Relaxed structures from a DFT study of an O vacancy near the interface of SiO2 on Si(111)

They can include metastable forms and reference structures, such as a clean host or a free molecule. Learned potentials proposed many of the starting structures, and made any amorphous part.

A periodic cell (H12O169Si364, charge +1, net moment 1 μB), relaxed in HSE06:
545
Lattice="11.5491 13.3358 0 -11.5491 13.3358 0 -0.2515 0.7446 30.4363" pbc="T T T"
Si -2.009 3.604 0.56
Si 7.587 13.527 0.647
Si -3.969 13.561 0.587
Si -2.01 16.94 0.586
Si -0.122 0.268 0.724
Si 1.971 3.432 0.689
Si 0.025 6.867 0.747
Si -1.972 10.235 0.714
Si -5.955 10.319 0.725
Si 1.839 10.262 0.743
Si 5.584 10.31 0.7
Si -0.119 13.584 0.72
Si -7.773 13.715 0.747
Si 0.034 20.232 0.731
Si -2.012 23.548 0.662
Si 1.844 23.604 0.732
Si 3.764 6.921 0.751
Si 3.769 13.713 0.81
Si 1.943 16.77 0.767
Si -5.867 16.931 0.815
Si 5.667 16.922 0.834
Si 3.754 20.268 0.754
Si -3.931 6.834 0.864
Si -3.931 20.206 0.873
Si -0.078 2.501 1.429
Si -3.969 9.147 1.372
Si 7.562 9.164 1.414
Si -9.698 12.515 1.433
Si -3.906 15.792 1.409
Si 7.643 15.785 1.399
Si 1.906 5.694 1.474
Si -1.941 5.782 1.499
Si -7.809 9.146 1.549
Si -0.06 9.111 1.505
Si 3.739 9.138 1.539
Si 9.522 12.441 1.451
Si -5.877 12.524 1.487
Si -2.045 12.468 1.452
Si 1.844 12.503 1.463
Si 5.662 12.503 1.511
Si -0.096 15.818 1.456
Si 1.896 19.045 1.487
Si -1.936 19.137 1.476
Si -0.074 22.469 1.478
Si -5.878 19.144 1.588
Si 5.659 19.141 1.589
Si -7.724 15.824 1.721
Si 3.817 15.827 1.77
Si -0.074 2.492 3.808
Si -1.966 5.788 3.849
Si 1.874 5.76 3.841
Si -3.94 9.146 3.767
Si -0.075 9.125 3.85
Si 7.605 9.154 3.796
Si -9.7 12.494 3.806
Si -5.859 12.499 3.845
Si -2.023 12.478 3.814
Si 1.843 12.488 3.828
Si 9.537 12.464 3.813
Si -3.907 15.8 3.793
Si -0.082 15.818 3.829
Si 7.643 15.796 3.786
Si -1.963 19.134 3.833
Si 1.872 19.104 3.85
Si -0.08 22.474 3.832
Si -7.781 9.146 3.885
Si 3.768 9.142 3.88
Si 5.684 12.485 3.864
Si -5.863 19.147 3.917
Si 5.683 19.148 3.918
Si -7.761 15.815 4.017
Si 3.789 15.816 4.056
Si -3.91 4.684 4.601
Si -0.056 4.687 4.647
Si -5.841 8.048 4.641
Si -2.018 8.029 4.598
Si 1.849 8 4.615
Si 5.704 8.046 4.646
Si -7.786 11.383 4.628
Si -3.937 11.357 4.598
Si -0.087 11.367 4.595
Si 3.758 11.373 4.643
Si 7.617 11.363 4.617
Si -9.722 14.695 4.648
Si -1.998 14.696 4.613
Si 9.559 14.693 4.594
Si -3.903 18.028 4.597
Si -0.059 18.026 4.645
Si 1.841 21.346 4.612
Si -2.013 21.371 4.598
Si -0.075 24.706 4.595
Si 3.78 4.708 4.718
Si -5.811 14.699 4.666
Si 1.824 14.691 4.666
Si 5.743 14.692 4.674
Si 3.778 18.05 4.731
Si -3.909 4.697 6.959
Si -0.062 4.698 6.994
Si 3.781 4.708 7.043
Si -5.836 8.047 6.994
Si -2.007 8.032 6.967
Si 1.852 8.019 6.967
Si 5.71 8.047 6.997
Si -7.778 11.379 6.987
Si -3.923 11.36 6.96
Si -0.083 11.369 6.954
Si 3.768 11.373 6.999
Si 7.63 11.363 6.975
Si -9.715 14.695 7.005
Si -5.824 14.697 7.008
Si -1.997 14.701 6.972
Si 1.834 14.693 7.018
Si 5.729 14.692 7.017
Si 9.556 14.7 6.961
Si -3.904 18.041 6.955
Si -0.06 18.037 6.992
Si -2.001 21.374 6.968
Si 1.851 21.361 6.965
Si -0.075 24.708 6.955
Si 3.785 18.047 7.055
Si -1.992 3.588 7.75
Si 1.833 10.246 7.741
Si -1.991 16.928 7.748
Si 1.841 23.586 7.739
Si -0.088 0.245 7.777
Si 1.852 3.586 7.783
Si -3.921 6.916 7.769
Si -0.073 6.928 7.757
Si 3.782 6.937 7.776
Si -5.846 10.27 7.768
Si -1.997 10.256 7.754
Si 5.704 10.27 7.774
Si -7.769 13.6 7.776
Si -3.908 13.574 7.763
Si -0.091 13.577 7.78
Si 3.781 13.596 7.786
Si 7.649 13.578 7.774
Si -5.82 16.931 7.753
Si 1.854 16.923 7.785
Si 5.73 16.924 7.767
Si -3.918 20.261 7.767
Si -0.07 20.266 7.76
Si 3.782 20.277 7.777
Si -1.99 23.596 7.76
Si -1.99 3.599 10.101
Si 1.856 3.595 10.127
Si -3.918 6.922 10.133
Si -0.059 6.934 10.115
Si 3.784 6.933 10.119
Si 1.829 10.245 10.095
Si -5.841 10.27 10.123
Si -1.991 10.264 10.117
Si 5.709 10.272 10.128
Si -7.769 13.604 10.138
Si -3.914 13.579 10.112
Si -0.091 13.582 10.134
Si 3.782 13.601 10.149
Si 7.64 13.58 10.124
Si 11.459 13.584 10.136
Si -5.811 16.936 10.093
Si -1.987 16.94 10.095
Si 1.862 16.932 10.128
Si 5.741 16.925 10.111
Si -3.916 20.271 10.13
Si -0.054 20.274 10.118
Si 3.786 20.268 10.121
Si -1.985 23.605 10.125
Si 1.837 23.583 10.094
Si -0.079 2.484 10.882
Si -1.975 5.825 10.892
Si 1.867 5.818 10.906
Si -0.086 9.142 10.937
Si -7.778 9.159 10.871
Si -3.909 9.155 10.896
Si 3.768 9.161 10.867
Si -9.703 12.463 10.874
Si -5.84 12.489 10.918
Si -2.014 12.476 10.941
Si 1.843 12.46 10.878
Si 5.714 12.488 10.929
Si -3.895 15.805 10.867
Si -0.074 15.821 10.87
Si 3.809 15.848 10.889
Si 7.661 15.799 10.896
Si -7.74 15.854 10.873
Si -5.847 19.146 10.898
Si 5.698 19.138 10.907
Si -1.976 19.167 10.882
Si 1.87 19.154 10.911
Si -3.906 22.503 10.906
Si -0.077 22.484 10.939
Si 9.539 12.48 10.957
Si -0.069 2.491 13.224
Si -1.953 5.833 13.244
Si 3.761 9.165 13.204
Si 1.834 12.449 13.223
Si -9.707 12.451 13.218
Si -3.878 15.807 13.209
Si -0.062 15.831 13.207
Si 7.683 15.795 13.247
Si -7.723 15.889 13.215
Si 3.827 15.878 13.235
Si -1.956 19.179 13.228
Si 3.767 22.493 13.209
Si 1.881 5.823 13.265
Si -0.1 9.137 13.314
Si -3.903 9.155 13.251
Si -5.845 12.497 13.28
Si -2.037 12.489 13.309
Si 5.71 12.495 13.293
Si 9.517 12.494 13.33
Si -5.849 19.143 13.253
Si 5.692 19.127 13.264
Si 1.883 19.155 13.272
Si -3.899 22.513 13.265
Si -0.087 22.482 13.316
Si -9.648 14.715 13.825
Si 1.897 14.71 13.842
Si -3.876 4.698 13.93
Si -5.848 8.043 13.926
Si 5.7 8.059 13.918
Si -3.875 18.039 13.916
Si -0.035 4.702 14.034
Si 1.868 8.043 14.037
Si -7.774 11.362 14.016
Si 3.772 11.367 14.019
Si 5.73 14.744 14.024
Si -5.823 14.754 13.999
Si -0.047 18.042 14.018
Si 1.873 21.376 14.045
Si -2.03 8.02 14.138
Si -3.957 11.348 14.124
Si -0.116 11.376 14.057
Si -1.958 14.734 14.064
Si 9.605 14.722 14.13
Si -2.021 21.366 14.122
Si -0.102 24.724 14.065
Si 7.598 11.366 14.168
Si -7.766 18.076 14.156
Si 3.774 18.062 14.18
Si -9.58 14.703 16.107
Si 1.946 14.687 16.127
Si -5.852 8.036 16.238
Si 5.7 8.069 16.228
Si -3.84 18.022 16.229
Si 7.7 17.999 16.24
Si -5.804 14.777 16.34
Si 0.006 4.706 16.388
Si 1.877 8.049 16.389
Si -7.806 11.349 16.365
Si -0.179 11.372 16.416
Si 3.736 11.357 16.366
Si -1.914 14.765 16.44
Si 5.74 14.754 16.367
Si -0.015 18.052 16.367
Si 1.886 21.376 16.398
Si -0.148 24.728 16.424
Si -2.069 7.961 16.544
Si -4.01 11.319 16.52
Si 9.666 14.741 16.531
Si -2.044 21.323 16.517
Si 7.553 11.352 16.581
Si -7.754 18.098 16.593
Si 3.773 18.065 16.625
Si -7.712 13.598 17.002
Si -3.892 13.628 17.032
Si 0.077 13.632 17.046
Si 3.819 13.595 17.035
Si -4.095 6.795 17.148
Si 1.762 10.285 17.087
Si -11.389 13.636 17.11
Si -5.73 17.018 17.143
Si -4.07 20.173 17.098
Si 1.773 23.613 17.095
Si 1.875 3.462 17.154
Si -1.922 3.682 17.222
Si -0.031 6.93 17.171
Si -5.986 10.15 17.246
Si 7.652 13.657 17.157
Si 1.812 16.787 17.16
Si -1.932 17.025 17.224
Si 5.809 16.985 17.154
Si -0.031 20.267 17.169
Si 3.862 7.08 17.269
Si -2.08 10.198 17.295
Si 5.565 10.176 17.254
Si 3.859 20.384 17.282
Si -2.046 23.552 17.291
H -7.769 13.645 18.483
H 3.753 13.631 18.515
O 0.492 13.806 18.643
O -4.649 6.482 18.696
O 1.628 10.309 18.719
O -10.792 13.778 18.675
O -4.012 13.801 18.661
O 1.495 16.329 18.735
O -4.599 19.88 18.656
O 1.638 23.649 18.727
O 1.704 2.978 18.751
O 7.486 13.883 18.78
O 6.142 17.227 18.762
O -5.429 17.294 18.76
O -1.829 3.925 18.86
O 4.132 7.478 18.872
O -6.275 9.842 18.866
O 5.259 9.873 18.871
O -1.85 17.239 18.87
O 4.145 20.779 18.884
O -1.998 23.41 18.942
O -2.11 10.092 18.954
Si 0.183 6.819 19.499
Si 0.201 20.142 19.498
Si -10.149 14.959 19.576
Si 1.153 14.972 19.554
Si 6.552 18.529 19.642
Si -4.97 18.609 19.601
Si -6.995 8.721 19.823
Si 4.541 8.751 19.823
H 1.231 5.841 19.872
H 1.265 19.176 19.854
O -1.267 6.261 20.062
O 0.616 8.28 20.112
Si 1.614 9.567 20.142
Si -3.602 13.33 20.109
O -1.238 19.568 20.067
O 0.627 21.608 20.103
Si 1.631 22.887 20.141
Si -2.038 4.828 20.192
O 8.078 11.808 20.234
Si 8.084 13.413 20.182
Si -2.034 18.152 20.208
O -3.67 11.74 20.28
O 2.487 14.435 20.29
Si -2.704 10.441 20.41
O 9.587 13.974 20.351
O -8.761 14.529 20.389
O -3.625 18.323 20.439
Si -2.62 23.786 20.381
O -3.624 4.946 20.455
O 3.149 9.214 20.502
O -2.155 13.861 20.509
O 3.164 22.534 20.492
O -6.218 18.902 20.611
O 0.067 15.241 20.719
O 5.302 18.724 20.666
O 0.333 1.862 20.763
O -4.726 14.034 21.048
O -3.599 22.649 20.961
O -6.02 8.473 21.116
O 5.531 8.489 21.108
O -3.589 9.272 21.071
O 1.104 10.641 21.223
O 1.153 23.956 21.245
O -1.514 10.729 21.436
O 7.196 14.005 21.358
Si 10.745 14.254 21.43
O -1.448 4.095 21.487
Si -0.935 14.237 21.485
O -1.502 17.436 21.535
O -1.455 23.965 21.463
O 4.707 14.806 21.576
Si 3.106 14.825 21.723
O -0.17 12.893 21.919
Si -8.516 14.885 21.926
O -0.151 26.195 21.882
Si 6.719 9.183 21.994
Si -0.128 11.282 22.021
Si -0.093 24.59 22.025
Si -4.865 9.136 22.053
O 2.565 16.294 22.157
Si -6.394 19.006 22.204
O -9.021 16.361 22.27
Si 5.152 18.845 22.273
Si 6.004 14.284 22.372
O -6.873 15.018 22.409
Si -5.323 14.269 22.466
O 1.359 6.772 22.617
O -5.319 10.581 22.646
O 6.282 10.606 22.608
O 1.361 20.171 22.616
O -4.952 6.073 22.7
O -1.511 15.091 22.736
O 10.208 15.114 22.695
O 3.921 6.561 22.762
O -6.627 17.535 22.841
O -4.94 19.367 22.76
O 3.909 19.782 22.755
Si -1.172 3.383 22.887
O 2.628 13.785 22.875
Si -1.217 16.685 22.92
H 0.531 7.088 22.979
O -9.083 13.8 22.954
H 0.584 20.58 22.996
O 5.053 17.434 23.054
O 5.6 12.981 23.197
O -4.773 15.556 23.299
O -4.355 21.724 23.34
O 0.302 3.766 23.378
O -4.459 8.383 23.444
O -5.533 13.014 23.362
O 6.543 15.361 23.434
O 0.3 16.898 23.36
Si 2.552 6.396 23.639
O -0.003 10.83 23.553
Si -6.22 16.235 23.584
Si 1.878 16.75 23.559
Si 2.531 19.682 23.623
O 0.042 24.208 23.572
Si 1.832 3.519 23.661
Si -5.424 11.515 23.944
Si 6.023 11.591 23.856
Si -4.563 6.879 24.026
Si -4.5 20.27 24.01
O -2.073 3.929 24.078
O -2.123 17.271 24.105
O 2.422 18.149 24.082
O 2.519 4.862 24.159
Si 5.899 16.629 24.166
Si 2.215 14.049 24.425
Si -9.47 14.086 24.524
O -3.167 6.311 24.646
O -10.96 13.595 24.745
O 0.701 13.575 24.663
O 2.231 15.639 24.675
O -9.446 15.686 24.743
O -3.134 19.673 24.661
O 4.794 11.114 24.776
O -6.758 11.263 24.788
O 7.304 11.775 24.842
O 2.286 10.879 24.949
O -4.153 11.544 24.936
H -1.73 13.061 24.91
O 7.089 17.44 24.866
O 2.384 7.214 25.02
Si 0.708 10.581 24.97
H 9.731 13.016 24.96
O 2.376 20.483 25.03
Si 0.719 23.924 24.994
O 2.291 24.273 25.018
Si -3.004 4.742 25.081
O -6.726 16.051 25.068
O 5.762 19.986 25.079
O -5.722 20.173 25.08
Si -2.973 18.108 25.181
O 0.565 9.028 25.336
O 0.601 22.356 25.285
O -8.361 13.348 25.432
O 3.251 13.265 25.384
O 4.913 16.212 25.37
Si 3.521 11.681 25.588
Si -8.035 11.767 25.633
Si -0.468 13.043 25.646
Si -0.57 26.334 25.714
Si 1.464 7.95 26.125
O -0.001 11.538 26.056
Si 1.462 21.266 26.106
O -0.036 24.842 26.085
Si 7.508 11.99 26.438
Si -3.957 11.916 26.507
O -2.486 4.616 26.605
O -5.902 17.945 26.595
O -2.282 18.034 26.649
Si -5.845 19.557 26.576
Si -6.564 16.482 26.654
Si 5.696 19.609 26.66
O -3.946 13.502 26.802
O 7.493 13.552 26.832
O 8.908 11.305 26.887
Si 5.027 16.593 26.937
O 0.351 7.103 26.964
O -2.561 11.261 26.964
O 10.866 13.91 27.024
O -0.608 13.95 26.959
O 0.326 20.462 26.956
O 5.725 18.049 27.057
O -4.528 6.998 27.187
O 2.476 8.557 27.227
O 3.748 11.427 27.172
O -7.758 11.534 27.204
O 2.439 21.935 27.209
O 4.378 6.738 27.305
O -5.164 11.28 27.333
O 6.341 11.273 27.256
O -4.483 20.011 27.275
O 4.337 20.158 27.295
O -5.642 15.389 27.369
O -7.952 16.528 27.45
O 3.585 16.644 27.627
O 5.88 15.462 27.694
O -3.121 15.816 27.708
O -0.646 3.12 27.788
O -0.893 9.327 27.846
Si -4.258 14.705 27.839
O 8.444 15.746 27.833
O -0.963 22.678 27.778
Si -2.154 3.693 27.896
O -10.026 15.062 27.917
O -0.615 16.428 27.885
Si -2.101 17.039 27.917
Si 3.785 8.05 28.029
O 4.91 9.196 27.958
O -6.687 9.261 27.984
Si 5.006 10.806 27.989
Si -6.533 10.859 28.03
Si 7.259 14.686 27.958
O 1.563 15.049 27.963
Si 3.74 21.445 28.035
O -3.543 22.458 27.956
Si -2.324 23.53 28.019
Si -0.076 1.63 28.068
O -2.081 7.011 28.074
Si -0.638 7.734 28.092
Si -2.211 10.22 28.142
Si -0.032 14.934 28.083
Si -0.647 21.107 28.089
O -2.068 20.344 28.169
Si -3.573 7.589 28.307
O -3.464 9.198 28.263
Si -3.589 20.875 28.27
Si -8.865 15.921 28.641
Si 2.667 15.938 28.734
O -2.324 4.422 29.334
O 7.257 14.066 29.445
O -4.337 14.196 29.369
O -2.346 17.724 29.362
O -2.254 24.272 29.447
O -0.481 1.082 29.521
O 2.034 3.795 29.526
O 3.432 7.686 29.544
O -2.069 11.051 29.508
O 5.058 11.275 29.521
O -0.465 14.331 29.512
O 0.038 20.966 29.536
O 3.391 21.07 29.55
O 0.002 7.535 29.55
O -6.502 11.33 29.557
O -8.025 14.887 29.572
O 3.512 14.896 29.648
O 1.955 17.111 29.613
O -4.247 7.194 29.699
H 1.608 10.97 29.688
O -4.275 20.675 29.695
H 1.627 24.301 29.678
H -6.255 17.69 29.765
H 5.251 17.685 29.791
